Relaxed crystal structures

Pt3S2 (P1), no spin, relaxed in r2SCAN:
{"group": "P1", "cell": {"a": 5.344, "b": 4.406, "c": 3.74, "alpha": 94.42, "beta": 84.35, "gamma": 78.25}, "sites": [["Pt", "1a", 0.755, 0.25, 0.02], ["Pt", "1a", 1.0131, 0.743, 0.2875], ["Pt", "1a", 0.2415, 0.015, 0.7935], ["S", "1a", 0.3281, 0.3115, 0.2963], ["S", "1a", 0.7102, 0.746, 0.8002]]}
